Relaxed crystal structures

Li2(OH)Cl (P4mm), relaxed in r2SCAN+rVV10:
{"group": "P4mm", "cell": {"a": 3.883, "c": 3.724}, "sites": [["Li", "2c", 0.5, 0, 0], ["O", "1a", 0, 0, 0.0905], ["H", "1a", 0, 0, 0.3499], ["Cl", "1b", 0.5, 0.5, 0.5856]]}

LiCl·H2O (Pmm2), relaxed in r2SCAN+rVV10:
{"group": "Pmm2", "cell": {"a": 3.605, "b": 3.953, "c": 4.026}, "sites": [["Li", "1c", 0.5, 0, 0], ["O", "1a", 0, 0, 0.2212], ["H", "2g", 0, 0.1932, 0.3721], ["Cl", "1d", 0.5, 0.5, 0.6763]]}

LiOH (Ama2), relaxed in r2SCAN+rVV10:
{"group": "Ama2", "cell": {"a": 5.043, "b": 4.257, "c": 4.23}, "sites": [["Li", "4a", 0, 0, 0], ["O", "4b", 0.25, 0.2252, 0.279], ["H", "4b", 0.25, 0.0619, 0.439]]}

LiOH (P4mm), relaxed in r2SCAN+rVV10:
{"group": "P4mm", "cell": {"a": 2.849, "c": 2.987}, "sites": [["Li", "1b", 0.5, 0.5, 0], ["O", "1a", 0, 0, 0.064], ["H", "1a", 0, 0, 0.3888]]}

LiOH (R3m), relaxed in r2SCAN+rVV10:
{"group": "R3m", "cell": {"a": 3.389, "c": 6.782}, "sites": [["Li", "3a", 0, 0, 0], ["O", "3a", 0, 0, 0.2852], ["H", "3a", 0, 0, 0.4279]]}

LiOH (Cc), relaxed in r2SCAN+rVV10:
{"group": "Cc", "cell": {"a": 2.823, "b": 5.789, "c": 5.585, "beta": 96.57}, "sites": [["Li", "4a", 0, 0.3218, 0.375], ["O", "4a", 0.0383, 0.3672, 0.0279], ["H", "4a", 0.3526, 0.4292, 0.0806]]}

LiOH (P1), relaxed in r2SCAN+rVV10:
{"group": "P1", "cell": {"a": 2.997, "b": 3.24, "c": 11.824, "alpha": 83.12, "beta": 89.67, "gamma": 90.15}, "sites": [["Li", "1a", 0, 0, 0], ["Li", "1a", 0.3342, 0.4203, 0.1832], ["Li", "1a", 0.6846, 0.8359, 0.3771], ["Li", "1a", 0.0512, 0.2415, 0.5763], ["Li", "1a", 0.0526, 0.0822, 0.7904], ["O", "1a", 0.4839, 0.9559, 0.1025], ["O", "1a", 0.8276, 0.3721, 0.2937], ["O", "1a", 0.1716, 0.7857, 0.488], ["O", "1a", 0.5575, 0.2161, 0.6846], ["O", "1a", 0.0769, 0.5468, 0.892], ["H", "1a", 0.7175, 0.9316, 0.1591], ["H", "1a", 0.0716, 0.3508, 0.3474], ["H", "1a", 0.4335, 0.7524, 0.5356], ["H", "1a", 0.5569, 0.4959, 0.7058], ["H", "1a", 0.3953, 0.5394, 0.9071]]}

LiOH (P1), relaxed in r2SCAN+rVV10:
{"group": "P1", "cell": {"a": 2.994, "b": 3.199, "c": 9.588, "alpha": 91.08, "beta": 95.83, "gamma": 90.2}, "sites": [["Li", "1a", 0, 0, 0], ["Li", "1a", 0.4085, 0.5141, 0.2252], ["Li", "1a", 0.8676, 0.0196, 0.4768], ["Li", "1a", 0.9599, 0.9772, 0.7411], ["O", "1a", 0.5293, 0.0081, 0.1268], ["O", "1a", 0.947, 0.5188, 0.3656], ["O", "1a", 0.4198, 0.0528, 0.6102], ["O", "1a", 0.0306, 0.4923, 0.8673], ["H", "1a", 0.7832, 0.0156, 0.1979], ["H", "1a", 0.2354, 0.5099, 0.421], ["H", "1a", 0.4268, 0.3492, 0.6334], ["H", "1a", 0.3561, 0.4925, 0.884]]}

LiOH (Pmc21), relaxed in r2SCAN+rVV10:
{"group": "Pmc2_1", "cell": {"a": 5.053, "b": 3.002, "c": 5.968}, "sites": [["Li", "4c", 0.2499, 0.0039, 0], ["O", "2a", 0, 0.0717, 0.252], ["H", "2a", 0, 0.3947, 0.2508], ["O", "2b", 0.5, 0.5064, 0.0268], ["H", "2b", 0.5, 0.4977, 0.1894]]}

LiOH (P1), relaxed in r2SCAN+rVV10:
{"group": "P1", "cell": {"a": 2.984, "b": 3.121, "c": 7.567, "alpha": 79.32, "beta": 82.53, "gamma": 90.32}, "sites": [["Li", "1a", 0, 0, 0], ["Li", "1a", 0.2513, 0.3511, 0.3169], ["Li", "1a", 0.144, 0.1459, 0.662], ["O", "1a", 0.4195, 0.9215, 0.1727], ["O", "1a", 0.7032, 0.301, 0.4923], ["O", "1a", 0.1238, 0.5772, 0.8284], ["H", "1a", 0.6649, 0.876, 0.2451], ["H", "1a", 0.6944, 0.5941, 0.518], ["H", "1a", 0.4403, 0.569, 0.8462]]}

LiOH (P1), relaxed in r2SCAN:
{"group": "P1", "cell": {"a": 2.999, "b": 3.137, "c": 7.6, "alpha": 79.26, "beta": 82.44, "gamma": 90.29}, "sites": [["Li", "1a", 0, 0, 0], ["Li", "1a", 0.251, 0.3504, 0.3167], ["Li", "1a", 0.1426, 0.1465, 0.6618], ["O", "1a", 0.4175, 0.9211, 0.1728], ["O", "1a", 0.7024, 0.3005, 0.4921], ["O", "1a", 0.1222, 0.5776, 0.8281], ["H", "1a", 0.662, 0.8756, 0.2445], ["H", "1a", 0.6937, 0.5924, 0.5169], ["H", "1a", 0.4374, 0.5697, 0.845]]}
